Relaxed point defects in AlTiN2 (R-3m)

Each is one defect in a periodic cell, named by the atoms that it adds and removes. Nearby atoms may have rearranged, and its site needn't be the most stable one. Unless it was free, the lattice is the bulk crystal's, which may come from another functional.

As in place of one Al atom (Al24AsN50Ti25), relaxed in r2SCAN:
100
Lattice="-7.2647 -4.1943 4.8772 0 8.3885 4.8772 -7.2647 4.1943 -4.8772" pbc="T T T"
Ti -8.741 3.342 -2.411
Ti -5.789 3.342 -2.411
Ti -7.265 5.899 -2.411
N -11.631 1.674 -1.125
N -8.718 1.673 -1.121
N -5.811 1.673 -1.121
N -2.899 1.674 -1.125
N -10.175 4.196 -1.121
N -7.265 4.194 -1.129
N -4.355 4.196 -1.121
N -8.721 6.714 -1.121
N -5.808 6.714 -1.121
N -7.265 9.236 -1.125
Al -11.597 0 0
Al -8.721 0 0
Al -5.808 0 0
Al -2.933 0 0
As 0 0 0
Al -10.171 2.516 0.007
Al -7.265 2.518 0.006
Al -4.358 2.516 0.007
Al -1.466 2.54 0
Al -8.716 5.032 0.006
Al -5.813 5.032 0.006
Al -2.904 5.03 0
Al -7.265 7.551 0.007
Al -4.361 7.553 0
Al -5.798 10.043 0
N -10.173 0.841 1.132
N -7.265 0.842 1.126
N -4.356 0.841 1.132
N -11.623 3.352 1.132
N -8.715 3.357 1.134
N -5.815 3.357 1.134
N -2.906 3.352 1.132
N -10.167 5.87 1.126
N -7.265 5.869 1.134
N -4.362 5.87 1.126
N -8.715 8.39 1.132
N -5.815 8.39 1.132
N -13.057 0.85 1.178
N -1.473 0.85 1.178
N -7.265 10.882 1.178
Ti -10.17 -0.838 2.439
Ti -7.265 -0.804 2.411
Ti -4.359 -0.838 2.439
Ti -8.718 1.677 2.439
Ti -5.812 1.677 2.439
Ti -13.076 4.194 2.439
Ti -10.171 4.194 2.439
Ti -7.265 4.194 2.439
Ti -4.359 4.194 2.439
Ti -1.454 4.194 2.439
Ti -11.593 6.693 2.411
Ti -8.718 6.711 2.439
Ti -5.812 6.711 2.439
Ti -2.936 6.693 2.411
Ti -10.17 9.227 2.439
Ti -4.359 9.227 2.439
Ti -11.593 1.695 2.467
Ti -2.936 1.695 2.467
Ti -7.265 9.192 2.467
N -7.265 -2.494 3.7
N -8.715 -0.001 3.745
N -5.815 -0.001 3.745
N -7.265 2.52 3.744
N -11.623 5.036 3.745
N -8.715 5.031 3.744
N -5.815 5.031 3.744
N -2.906 5.036 3.745
N -13.057 7.538 3.7
N -10.173 7.548 3.745
N -4.356 7.548 3.745
N -1.473 7.538 3.7
N -10.167 2.518 3.751
N -4.362 2.518 3.751
N -7.265 7.546 3.751
Al -5.798 -1.654 4.877
Al -7.265 0.838 4.87
Al -4.361 0.836 4.877
Al -8.716 3.356 4.871
Al -5.813 3.356 4.871
Al -2.904 3.359 4.877
Al -1.466 5.849 4.877
Al -10.171 5.872 4.87
Al -7.265 5.87 4.871
Al -4.358 5.872 4.87
N -7.265 -0.847 6.002
N -8.721 1.675 5.998
N -5.808 1.675 5.998
N -10.175 4.193 5.998
N -7.265 4.194 6.006
N -4.355 4.193 5.998
N -11.631 6.715 6.002
N -8.718 6.715 5.998
N -5.811 6.715 5.998
N -2.899 6.715 6.002
Ti -7.265 2.49 7.289
Ti -8.741 5.047 7.289
Ti -5.789 5.047 7.289

As in place of one Ti atom (Al25AsN50Ti24), relaxed in r2SCAN:
100
Lattice="-7.2647 -4.1943 4.8772 0 8.3885 4.8772 -7.2647 4.1943 -4.8772" pbc="T T T"
Ti -8.72 3.354 -2.432
Ti -5.81 3.354 -2.432
Ti -7.265 5.874 -2.432
N -11.63 1.674 -1.126
N -8.72 1.679 -1.125
N -5.809 1.679 -1.125
N -2.9 1.674 -1.126
N -10.17 4.191 -1.125
N -7.265 4.194 -1.121
N -4.359 4.191 -1.125
N -8.715 6.712 -1.125
N -5.814 6.712 -1.125
N -7.265 9.235 -1.126
Al -11.631 0 0
Al -8.717 0 0
Al -5.812 0 0
Al -2.898 0 0
Al 0 0 0
Al -10.187 2.507 -0.007
Al -7.265 2.511 0.005
Al -4.342 2.507 -0.007
Al -1.449 2.51 0
Al -8.723 5.036 0.005
Al -5.807 5.036 0.005
Al -2.906 5.033 0
Al -4.359 7.55 0
Al -7.265 7.569 -0.007
Al -5.816 10.073 0
N -13.082 0.836 1.133
N -10.18 0.833 1.13
N -7.265 0.835 1.135
N -4.35 0.833 1.13
N -1.447 0.836 1.133
N -8.743 3.341 1.141
N -5.786 3.341 1.141
N -11.633 3.35 1.13
N -2.897 3.35 1.13
N -10.174 5.874 1.135
N -7.265 5.902 1.141
N -4.356 5.874 1.135
N -8.718 8.399 1.13
N -5.812 8.399 1.13
N -7.265 10.911 1.133
Ti -10.179 -0.854 2.439
Ti -7.265 -0.851 2.434
Ti -4.35 -0.854 2.439
Ti -8.755 1.613 2.439
Ti -5.775 1.613 2.439
Ti -11.634 1.672 2.443
Ti -2.895 1.672 2.443
Ti -13.094 4.194 2.439
Ti -10.245 4.194 2.439
As -7.265 4.194 2.439
Ti -4.285 4.194 2.439
Ti -1.435 4.194 2.439
Ti -11.634 6.717 2.434
Ti -2.895 6.717 2.434
Ti -8.755 6.775 2.439
Ti -5.775 6.775 2.439
Ti -10.179 9.243 2.439
Ti -7.265 9.24 2.443
Ti -4.35 9.243 2.439
N -7.265 -2.523 3.744
N -8.718 -0.011 3.747
N -5.812 -0.011 3.747
N -10.174 2.515 3.743
N -7.265 2.487 3.736
N -4.356 2.515 3.743
N -11.633 5.038 3.747
N -8.743 5.048 3.736
N -5.786 5.048 3.736
N -2.897 5.038 3.747
N -13.082 7.553 3.744
N -10.18 7.555 3.747
N -7.265 7.553 3.743
N -4.35 7.555 3.747
N -1.447 7.553 3.744
Al -5.816 -1.684 4.877
Al -7.265 0.82 4.885
Al -4.359 0.839 4.877
Al -8.723 3.352 4.872
Al -5.807 3.352 4.872
Al -2.906 3.355 4.877
Al -10.187 5.881 4.885
Al -7.265 5.878 4.872
Al -4.342 5.881 4.885
Al -1.449 5.879 4.877
N -7.265 -0.846 6.004
N -8.715 1.677 6.002
N -5.814 1.677 6.002
N -10.17 4.197 6.002
N -7.265 4.194 5.999
N -4.359 4.197 6.002
N -11.63 6.714 6.004
N -8.72 6.709 6.002
N -5.809 6.709 6.002
N -2.9 6.714 6.004
Ti -7.265 2.514 7.309
Ti -8.72 5.034 7.309
Ti -5.81 5.034 7.309

As in place of one N atom (Al25AsN49Ti25), relaxed in r2SCAN:
100
Lattice="-7.2647 -4.1943 4.8772 0 8.3885 4.8772 -7.2647 4.1943 -4.8772" pbc="T T T"
Ti -8.85 3.279 -2.549
Ti -5.679 3.279 -2.549
Ti -7.265 6.025 -2.549
N -8.736 1.634 -1.123
N -5.793 1.634 -1.123
N -11.625 1.677 -1.141
N -2.905 1.677 -1.141
N -10.218 4.2 -1.123
As -7.265 4.194 -1.134
N -4.312 4.2 -1.123
N -8.746 6.749 -1.123
N -5.783 6.749 -1.123
N -7.265 9.229 -1.141
Al -10.165 2.52 -0.003
Al -4.364 2.52 -0.003
Al -7.265 7.543 -0.003
Al -7.265 2.32 0.112
Al -8.888 5.132 0.112
Al -5.641 5.132 0.112
N -13.063 0.847 1.098
N -10.167 0.836 1.134
N -4.362 0.836 1.134
N -1.467 0.847 1.098
N -11.625 3.36 1.134
N -2.905 3.36 1.134
N -8.722 8.387 1.134
N -5.807 8.387 1.134
N -7.265 10.889 1.098
N -7.265 0.786 1.169
N -8.741 3.342 1.184
N -5.788 3.342 1.184
N -10.216 5.898 1.169
N -7.265 5.899 1.184
N -4.313 5.898 1.169
Ti -7.265 -0.854 2.443
Ti -10.161 -0.841 2.44
Ti -4.368 -0.841 2.44
Ti -11.626 1.676 2.437
Ti -2.903 1.676 2.437
Ti -13.074 4.204 2.44
Ti -7.265 4.194 2.443
Ti -1.456 4.204 2.44
Ti -11.636 6.718 2.443
Ti -2.893 6.718 2.443
Ti -10.177 9.22 2.44
Ti -7.265 9.231 2.437
Ti -4.352 9.22 2.44
Ti -8.744 1.676 2.461
Ti -5.786 1.676 2.461
Ti -10.185 4.173 2.461
Ti -4.345 4.173 2.461
Ti -8.706 6.734 2.461
Ti -5.823 6.734 2.461
N -7.265 -2.52 3.735
N -8.712 -0.001 3.742
N -5.817 -0.001 3.742
N -7.265 2.518 3.745
N -11.622 5.038 3.742
N -8.716 5.032 3.745
N -5.813 5.032 3.745
N -2.908 5.038 3.742
N -10.174 7.545 3.742
N -4.355 7.545 3.742
N -13.079 7.551 3.735
N -1.45 7.551 3.735
N -10.168 2.518 3.76
N -4.362 2.518 3.76
N -7.265 7.546 3.76
Al -8.733 -1.678 4.854
Al -5.797 -1.678 4.854
Al -10.134 0.837 4.879
Al -4.395 0.837 4.879
Al -7.265 0.85 4.87
Al -11.607 3.388 4.879
Al -8.712 3.359 4.883
Al -5.817 3.359 4.883
Al -2.922 3.388 4.879
Al -13.084 5.859 4.854
Al -10.161 5.866 4.87
Al -7.265 5.866 4.883
Al -4.369 5.866 4.87
Al -1.445 5.859 4.854
Al -11.616 8.402 4.854
Al -8.737 8.358 4.879
Al -5.792 8.358 4.879
Al -2.913 8.402 4.854
N -7.265 -0.79 5.956
N -8.711 1.689 6.005
N -5.818 1.689 6.005
N -10.158 4.194 6.005
N -7.265 4.194 6.008
N -4.372 4.194 6.005
N -11.581 6.686 5.956
N -8.711 6.7 6.005
N -5.818 6.7 6.005
N -2.948 6.686 5.956
Ti -7.265 2.518 7.309
Ti -8.716 5.032 7.309
Ti -5.813 5.032 7.309
Al -7.265 4.194 9.752

Nb in place of one Al atom (Al24N50NbTi25), relaxed in r2SCAN:
100
Lattice="-7.2647 -4.1943 4.8772 0 8.3885 4.8772 -7.2647 4.1943 -4.8772" pbc="T T T"
Ti -8.705 3.363 -2.462
Ti -5.824 3.363 -2.462
Ti -7.265 5.858 -2.462
N -11.621 1.679 -1.13
N -8.718 1.68 -1.133
N -5.811 1.68 -1.133
N -2.908 1.679 -1.13
N -10.169 4.193 -1.133
N -7.265 4.194 -1.141
N -4.36 4.193 -1.133
N -8.715 6.71 -1.133
N -5.814 6.71 -1.133
N -7.265 9.224 -1.13
Al -11.566 0 0
Al -8.706 0 0
Al -5.824 0 0
Al -2.963 0 0
Nb 0 0 0
Al -10.159 2.523 -0.004
Al -7.265 2.519 -0.008
Al -4.37 2.523 -0.004
Al -1.482 2.566 0
Al -8.715 5.032 -0.008
Al -5.814 5.032 -0.008
Al -2.912 5.043 0
Al -7.265 7.536 -0.004
Al -4.353 7.539 0
Al -5.783 10.017 0
N -10.149 0.84 1.134
N -7.265 0.843 1.133
N -4.38 0.84 1.134
N -11.612 3.373 1.134
N -8.715 3.357 1.125
N -5.814 3.357 1.125
N -2.918 3.373 1.134
N -10.167 5.87 1.133
N -7.265 5.869 1.125
N -4.363 5.87 1.133
N -8.727 8.37 1.134
N -5.802 8.37 1.134
N -12.979 0.895 1.159
N -1.55 0.895 1.159
N -7.265 10.793 1.159
Ti -7.265 -0.851 2.434
Ti -10.165 -0.828 2.439
Ti -4.365 -0.828 2.439
Ti -11.634 1.672 2.443
Ti -8.708 1.694 2.439
Ti -5.821 1.694 2.439
Ti -2.895 1.672 2.443
Ti -13.064 4.194 2.439
Ti -10.151 4.194 2.439
Ti -7.265 4.194 2.439
Ti -4.378 4.194 2.439
Ti -1.465 4.194 2.439
Ti -11.634 6.717 2.434
Ti -8.708 6.694 2.439
Ti -5.821 6.694 2.439
Ti -2.895 6.717 2.434
Ti -10.165 9.217 2.439
Ti -7.265 9.239 2.443
Ti -4.365 9.217 2.439
N -7.265 -2.404 3.719
N -8.727 0.019 3.744
N -5.802 0.019 3.744
N -10.167 2.519 3.744
N -4.363 2.519 3.744
N -11.612 5.016 3.744
N -2.918 5.016 3.744
N -12.979 7.494 3.719
N -10.149 7.548 3.744
N -7.265 7.545 3.744
N -4.38 7.548 3.744
N -1.55 7.494 3.719
N -7.265 2.519 3.752
N -8.715 5.032 3.752
N -5.814 5.032 3.752
Al -5.783 -1.628 4.877
Al -4.353 0.849 4.877
Al -7.265 0.852 4.881
Al -2.912 3.345 4.877
Al -8.715 3.357 4.885
Al -5.814 3.357 4.885
Al -1.482 5.822 4.877
Al -10.159 5.865 4.881
Al -7.265 5.869 4.885
Al -4.37 5.865 4.881
N -7.265 -0.836 6.007
N -8.715 1.678 6.011
N -5.814 1.678 6.011
N -10.169 4.196 6.011
N -7.265 4.194 6.018
N -4.36 4.196 6.011
N -11.621 6.709 6.007
N -8.718 6.709 6.011
N -5.811 6.709 6.011
N -2.908 6.709 6.007
Ti -7.265 2.531 7.34
Ti -8.705 5.026 7.34
Ti -5.824 5.026 7.34

Nb in place of one Ti atom (Al25N50NbTi24), relaxed in r2SCAN:
100
Lattice="-7.2647 -4.1943 4.8772 0 8.3885 4.8772 -7.2647 4.1943 -4.8772" pbc="T T T"
Ti -8.718 3.355 -2.45
Ti -5.811 3.355 -2.45
Ti -7.265 5.872 -2.45
N -7.265 4.194 -1.153
N -11.621 1.679 -1.134
N -8.717 1.67 -1.148
N -5.813 1.67 -1.148
N -2.909 1.679 -1.134
N -10.177 4.199 -1.148
N -4.353 4.199 -1.148
N -8.725 6.714 -1.148
N -5.805 6.714 -1.148
N -7.265 9.224 -1.134
Al -11.619 0 0
Al -8.718 0 0
Al -5.812 0 0
Al -2.91 0 0
Al 0 0 0
Al -10.174 2.515 -0.009
Al -7.265 2.509 -0.029
Al -4.356 2.515 -0.009
Al -1.455 2.52 0
Al -8.725 5.037 -0.029
Al -5.805 5.037 -0.029
Al -2.906 5.033 0
Al -4.359 7.55 0
Al -7.265 7.553 -0.009
Al -5.81 10.063 0
N -13.073 0.841 1.126
N -10.167 0.838 1.132
N -7.265 0.842 1.13
N -4.362 0.838 1.132
N -1.456 0.841 1.126
N -8.741 3.342 1.067
N -5.789 3.342 1.067
N -11.622 3.359 1.132
N -2.907 3.359 1.132
N -10.168 5.871 1.13
N -7.265 5.898 1.067
N -4.361 5.871 1.13
N -8.72 8.386 1.132
N -5.81 8.386 1.132
N -7.265 10.902 1.126
Ti -10.165 -0.829 2.439
Ti -7.265 -0.837 2.448
Ti -4.365 -0.829 2.439
Ti -11.622 1.678 2.429
Ti -8.696 1.716 2.439
Ti -5.834 1.716 2.439
Ti -2.907 1.678 2.429
Ti -13.065 4.194 2.439
Ti -10.127 4.194 2.439
Nb -7.265 4.194 2.439
Ti -4.403 4.194 2.439
Ti -1.465 4.194 2.439
Ti -11.622 6.71 2.448
Ti -8.696 6.673 2.439
Ti -5.834 6.673 2.439
Ti -2.907 6.71 2.448
Ti -10.165 9.217 2.439
Ti -7.265 9.226 2.429
Ti -4.365 9.217 2.439
N -8.72 0.003 3.745
N -5.81 0.003 3.745
N -10.168 2.518 3.747
N -4.361 2.518 3.747
N -11.622 5.03 3.745
N -2.907 5.03 3.745
N -7.265 7.547 3.747
N -10.167 7.55 3.745
N -4.362 7.55 3.745
N -7.265 -2.513 3.751
N -7.265 2.49 3.81
N -8.741 5.046 3.81
N -5.789 5.046 3.81
N -13.073 7.548 3.751
N -1.456 7.548 3.751
Al -5.81 -1.674 4.877
Al -7.265 0.835 4.886
Al -4.359 0.839 4.877
Al -8.725 3.351 4.906
Al -5.805 3.351 4.906
Al -2.906 3.355 4.877
Al -10.174 5.874 4.886
Al -7.265 5.88 4.906
Al -4.356 5.874 4.886
Al -1.455 5.868 4.877
N -7.265 -0.836 6.011
N -8.725 1.675 6.025
N -5.805 1.675 6.025
N -10.177 4.19 6.025
N -7.265 4.194 6.03
N -4.353 4.19 6.025
N -11.621 6.709 6.011
N -8.717 6.718 6.025
N -5.813 6.718 6.025
N -2.909 6.709 6.011
Ti -7.265 2.516 7.327
Ti -8.718 5.033 7.327
Ti -5.811 5.033 7.327

Nb in place of one N atom (Al25N49NbTi25), relaxed in r2SCAN:
100
Lattice="-7.2647 -4.1943 4.8772 0 8.3885 4.8772 -7.2647 4.1943 -4.8772" pbc="T T T"
Ti -8.667 3.385 -2.568
Ti -5.863 3.385 -2.568
Ti -7.265 5.813 -2.568
N -11.604 1.689 -1.156
N -2.925 1.689 -1.156
N -7.265 9.205 -1.156
N -8.704 1.647 -1.128
N -5.825 1.647 -1.128
N -10.191 4.221 -1.128
N -4.339 4.221 -1.128
N -8.751 6.715 -1.128
N -5.778 6.715 -1.128
Nb -7.265 4.194 -1.034
Al -10.151 2.528 -0.024
Al -4.378 2.528 -0.024
Al -7.265 7.527 -0.024
Al -7.265 2.18 0.162
Al -9.009 5.202 0.162
Al -5.52 5.202 0.162
N -13.045 0.857 1.047
N -1.484 0.857 1.047
N -7.265 10.869 1.047
N -10.165 0.838 1.127
N -4.364 0.838 1.127
N -11.622 3.36 1.127
N -8.706 3.362 1.099
N -5.823 3.362 1.099
N -2.908 3.36 1.127
N -7.265 5.859 1.099
N -8.721 8.384 1.127
N -5.808 8.384 1.127
N -7.265 0.722 1.199
N -10.272 5.93 1.199
N -4.258 5.93 1.199
Ti -10.179 -0.839 2.437
Ti -4.351 -0.839 2.437
Ti -11.568 1.71 2.444
Ti -2.962 1.71 2.444
Ti -13.08 4.187 2.437
Ti -7.265 4.194 2.412
Ti -1.449 4.187 2.437
Ti -10.166 9.234 2.437
Ti -7.265 9.163 2.444
Ti -4.363 9.234 2.437
Ti -7.265 -0.86 2.464
Ti -8.745 1.69 2.462
Ti -5.784 1.69 2.462
Ti -10.174 4.165 2.462
Ti -4.355 4.165 2.462
Ti -11.642 6.721 2.464
Ti -8.694 6.729 2.462
Ti -5.836 6.729 2.462
Ti -2.887 6.721 2.464
N -7.265 -2.522 3.726
N -8.711 -0.003 3.75
N -5.818 -0.003 3.75
N -11.623 5.04 3.75
N -2.907 5.04 3.75
N -10.176 7.546 3.75
N -4.354 7.546 3.75
N -13.081 7.552 3.726
N -1.448 7.552 3.726
N -10.161 2.522 3.78
N -7.265 2.52 3.751
N -4.368 2.522 3.78
N -8.715 5.032 3.751
N -5.814 5.032 3.751
N -7.265 7.539 3.78
Al -8.73 -1.677 4.861
Al -5.799 -1.677 4.861
Al -10.105 0.839 4.887
Al -7.265 0.841 4.875
Al -4.424 0.839 4.887
Al -11.591 3.412 4.887
Al -8.705 3.363 4.878
Al -5.825 3.363 4.878
Al -2.939 3.412 4.887
Al -13.082 5.861 4.861
Al -10.169 5.871 4.875
Al -7.265 5.857 4.878
Al -4.361 5.871 4.875
Al -1.448 5.861 4.861
Al -8.75 8.332 4.887
Al -5.779 8.332 4.887
Al -11.616 8.399 4.861
Al -2.913 8.399 4.861
N -7.265 -0.819 5.99
N -8.706 1.679 6.017
N -5.824 1.679 6.017
N -10.163 4.204 6.017
N -7.265 4.194 6.005
N -4.366 4.204 6.017
N -11.606 6.701 5.99
N -8.722 6.7 6.017
N -5.807 6.7 6.017
N -2.923 6.701 5.99
Ti -7.265 2.513 7.301
Ti -8.72 5.035 7.301
Ti -5.809 5.035 7.301
Al -7.265 4.194 9.685

Sr in place of one Al atom (Al24N50SrTi25), relaxed in r2SCAN:
100
Lattice="-7.2647 -4.1943 4.8772 0 8.3885 4.8772 -7.2647 4.1943 -4.8772" pbc="T T T"
Ti -8.73 3.349 -2.422
Ti -5.8 3.349 -2.422
Ti -7.265 5.886 -2.422
N -11.62 1.68 -1.128
N -8.719 1.674 -1.127
N -5.81 1.674 -1.127
N -2.909 1.68 -1.128
N -10.175 4.195 -1.127
N -7.265 4.194 -1.126
N -4.354 4.195 -1.127
N -8.72 6.714 -1.127
N -5.809 6.714 -1.127
N -7.265 9.224 -1.128
Al -11.571 0 0
Al -8.714 0 0
Al -5.815 0 0
Al -2.959 0 0
Sr 0 0 0
Al -10.166 2.519 0.008
Al -7.265 2.522 0.001
Al -4.363 2.519 0.008
Al -1.479 2.562 0
Al -8.713 5.03 0.001
Al -5.816 5.03 0.001
Al -2.908 5.036 0
Al -7.265 7.545 0.008
Al -4.357 7.547 0
Al -5.785 10.021 0
N -10.144 0.843 1.137
N -4.385 0.843 1.137
N -7.265 0.867 1.115
N -11.607 3.376 1.137
N -8.712 3.359 1.127
N -5.817 3.359 1.127
N -2.923 3.376 1.137
N -10.146 5.858 1.115
N -7.265 5.866 1.127
N -4.383 5.858 1.115
N -8.727 8.364 1.137
N -5.802 8.364 1.137
N -12.903 0.939 1.278
N -1.627 0.939 1.278
N -7.265 10.705 1.278
Ti -10.168 -0.835 2.439
Ti -7.265 -0.79 2.405
Ti -4.361 -0.835 2.439
Ti -8.705 1.699 2.439
Ti -5.824 1.699 2.439
Ti -13.071 4.194 2.439
Ti -10.145 4.194 2.439
Ti -7.265 4.194 2.439
Ti -4.384 4.194 2.439
Ti -1.458 4.194 2.439
Ti -11.581 6.686 2.405
Ti -8.705 6.689 2.439
Ti -5.824 6.689 2.439
Ti -2.948 6.686 2.405
Ti -10.168 9.223 2.439
Ti -4.361 9.223 2.439
Ti -11.581 1.702 2.473
Ti -2.948 1.702 2.473
Ti -7.265 9.179 2.473
N -7.265 -2.316 3.599
N -12.903 7.449 3.599
N -1.627 7.449 3.599
N -8.727 0.025 3.741
N -5.802 0.025 3.741
N -11.607 5.012 3.741
N -2.923 5.012 3.741
N -10.144 7.546 3.741
N -4.385 7.546 3.741
N -10.146 2.531 3.762
N -7.265 2.523 3.751
N -4.383 2.531 3.762
N -8.712 5.03 3.751
N -5.817 5.03 3.751
N -7.265 7.522 3.762
Al -5.785 -1.632 4.877
Al -7.265 0.844 4.87
Al -4.357 0.842 4.877
Al -8.713 3.358 4.877
Al -5.816 3.358 4.877
Al -2.908 3.353 4.877
Al -1.479 5.826 4.877
Al -10.166 5.87 4.87
Al -7.265 5.867 4.877
Al -4.363 5.87 4.87
N -7.265 -0.835 6.005
N -8.72 1.674 6.005
N -5.809 1.674 6.005
N -10.175 4.194 6.005
N -7.265 4.194 6.003
N -4.354 4.194 6.005
N -11.62 6.709 6.005
N -8.719 6.715 6.005
N -5.81 6.715 6.005
N -2.909 6.709 6.005
Ti -7.265 2.503 7.299
Ti -8.73 5.04 7.299
Ti -5.8 5.04 7.299

Sr in place of one Ti atom (Al25N50SrTi24), relaxed in r2SCAN:
100
Lattice="-7.2647 -4.1943 4.8772 0 8.3885 4.8772 -7.2647 4.1943 -4.8772" pbc="T T T"
Ti -8.717 3.356 -2.438
Ti -5.812 3.356 -2.438
Ti -7.265 5.871 -2.438
N -8.716 1.662 -1.161
N -5.814 1.662 -1.161
N -10.183 4.204 -1.161
N -4.346 4.204 -1.161
N -8.732 6.717 -1.161
N -5.797 6.717 -1.161
N -11.63 1.674 -1.128
N -2.899 1.674 -1.128
N -7.265 4.194 -1.144
N -7.265 9.235 -1.128
Al -11.631 0 0
Al -8.719 0 0
Al -5.81 0 0
Al -2.899 0 0
Al 0 0 0
Al -10.195 2.503 -0.025
Al -7.265 2.506 -0.009
Al -4.335 2.503 -0.025
Al -1.449 2.51 0
Al -8.726 5.038 -0.009
Al -5.803 5.038 -0.009
Al -2.905 5.032 0
Al -7.265 7.577 -0.025
Al -4.36 7.551 0
Al -5.815 10.072 0
N -8.847 3.281 1.034
N -5.683 3.281 1.034
N -7.265 6.021 1.034
N -13.082 0.835 1.13
N -10.185 0.819 1.131
N -7.265 0.832 1.135
N -4.344 0.819 1.131
N -1.447 0.835 1.13
N -11.648 3.352 1.131
N -2.881 3.352 1.131
N -10.176 5.875 1.135
N -4.353 5.875 1.135
N -8.727 8.411 1.131
N -5.802 8.411 1.131
N -7.265 10.912 1.13
Ti -10.177 -0.85 2.439
Ti -4.352 -0.85 2.439
Ti -7.265 -0.84 2.447
Ti -8.75 1.622 2.439
Ti -5.78 1.622 2.439
Ti -11.625 1.677 2.43
Ti -2.905 1.677 2.43
Ti -13.089 4.194 2.439
Ti -10.235 4.194 2.439
Sr -7.265 4.194 2.439
Ti -4.294 4.194 2.439
Ti -1.44 4.194 2.439
Ti -11.625 6.711 2.447
Ti -2.905 6.711 2.447
Ti -8.75 6.767 2.439
Ti -5.78 6.767 2.439
Ti -10.177 9.239 2.439
Ti -7.265 9.229 2.43
Ti -4.352 9.239 2.439
N -7.265 -2.524 3.747
N -8.727 -0.023 3.746
N -5.802 -0.023 3.746
N -10.176 2.513 3.742
N -4.353 2.513 3.742
N -11.648 5.036 3.746
N -2.881 5.036 3.746
N -13.082 7.553 3.747
N -10.185 7.569 3.746
N -7.265 7.556 3.742
N -4.344 7.569 3.746
N -1.447 7.553 3.747
N -7.265 2.367 3.843
N -8.847 5.108 3.843
N -5.683 5.108 3.843
Al -5.815 -1.684 4.877
Al -7.265 0.811 4.902
Al -4.36 0.837 4.877
Al -8.726 3.35 4.886
Al -5.803 3.35 4.886
Al -2.905 3.357 4.877
Al -10.195 5.886 4.902
Al -7.265 5.882 4.886
Al -4.335 5.886 4.902
Al -1.449 5.878 4.877
N -7.265 -0.847 6.005
N -8.732 1.672 6.038
N -5.797 1.672 6.038
N -10.183 4.184 6.038
N -7.265 4.194 6.021
N -4.346 4.184 6.038
N -11.63 6.715 6.005
N -8.716 6.727 6.038
N -5.814 6.727 6.038
N -2.899 6.715 6.005
Ti -7.265 2.517 7.316
Ti -8.717 5.033 7.316
Ti -5.812 5.033 7.316

Sr in place of one N atom (Al25N49SrTi25), relaxed in r2SCAN:
100
Lattice="-7.2647 -4.1943 4.8772 0 8.3885 4.8772 -7.2647 4.1943 -4.8772" pbc="T T T"
Ti -8.927 3.234 -2.647
Ti -5.602 3.234 -2.647
Ti -7.265 6.114 -2.647
N -11.613 1.684 -1.144
N -8.653 1.741 -1.102
N -5.877 1.741 -1.102
N -2.916 1.684 -1.144
N -10.083 4.219 -1.102
Sr -7.265 4.194 -1.083
N -4.446 4.219 -1.102
N -8.695 6.623 -1.102
N -5.834 6.623 -1.102
N -7.265 9.215 -1.144
Al -10.148 2.529 -0.013
Al -4.381 2.529 -0.013
Al -7.265 7.524 -0.013
Al -7.265 2.174 0.266
Al -9.014 5.204 0.266
Al -5.515 5.204 0.266
N -13.073 0.841 1.087
N -10.153 0.848 1.123
N -4.376 0.848 1.123
N -1.457 0.841 1.087
N -11.607 3.366 1.123
N -8.676 3.379 1.094
N -5.853 3.379 1.094
N -2.922 3.366 1.123
N -7.265 5.824 1.094
N -8.718 8.369 1.123
N -5.811 8.369 1.123
N -7.265 10.901 1.087
N -7.265 0.701 1.23
N -10.29 5.941 1.23
N -4.24 5.941 1.23
Ti -10.218 -0.845 2.43
Ti -4.312 -0.845 2.43
Ti -11.656 1.659 2.426
Ti -2.874 1.659 2.426
Ti -13.106 4.157 2.43
Ti -7.265 4.194 2.446
Ti -1.424 4.157 2.43
Ti -10.153 9.271 2.43
Ti -7.265 9.265 2.426
Ti -4.377 9.271 2.43
Ti -7.265 -0.871 2.464
Ti -8.775 1.697 2.481
Ti -5.754 1.697 2.481
Ti -10.183 4.135 2.481
Ti -4.346 4.135 2.481
Ti -11.651 6.727 2.464
Ti -2.878 6.727 2.464
Ti -8.672 6.751 2.481
Ti -5.857 6.751 2.481
N -7.265 -2.524 3.731
N -8.736 0.006 3.738
N -5.794 0.006 3.738
N -7.265 2.516 3.749
N -11.627 5.014 3.738
N -8.718 5.033 3.749
N -5.811 5.033 3.749
N -2.902 5.014 3.738
N -13.083 7.553 3.731
N -10.156 7.562 3.738
N -4.373 7.562 3.738
N -1.446 7.553 3.731
N -10.191 2.505 3.784
N -4.339 2.505 3.784
N -7.265 7.573 3.784
Al -8.75 -1.664 4.829
Al -5.779 -1.664 4.829
Al -13.081 5.837 4.829
Al -1.448 5.837 4.829
Al -11.596 8.41 4.829
Al -2.934 8.41 4.829
Al -10.109 0.844 4.893
Al -4.42 0.844 4.893
Al -7.265 0.867 4.861
Al -11.588 3.406 4.893
Al -8.71 3.36 4.89
Al -5.82 3.36 4.89
Al -2.941 3.406 4.893
Al -10.147 5.858 4.861
Al -7.265 5.863 4.89
Al -4.383 5.858 4.861
Al -8.744 8.333 4.893
Al -5.785 8.333 4.893
N -7.265 -0.767 5.887
N -11.562 6.675 5.887
N -2.968 6.675 5.887
N -8.705 1.69 6.013
N -5.825 1.69 6.013
N -10.153 4.199 6.013
N -7.265 4.194 6.011
N -4.376 4.199 6.013
N -8.713 6.693 6.013
N -5.816 6.693 6.013
Ti -7.265 2.516 7.302
Ti -8.718 5.034 7.302
Ti -5.811 5.034 7.302
Al -7.265 4.194 9.728
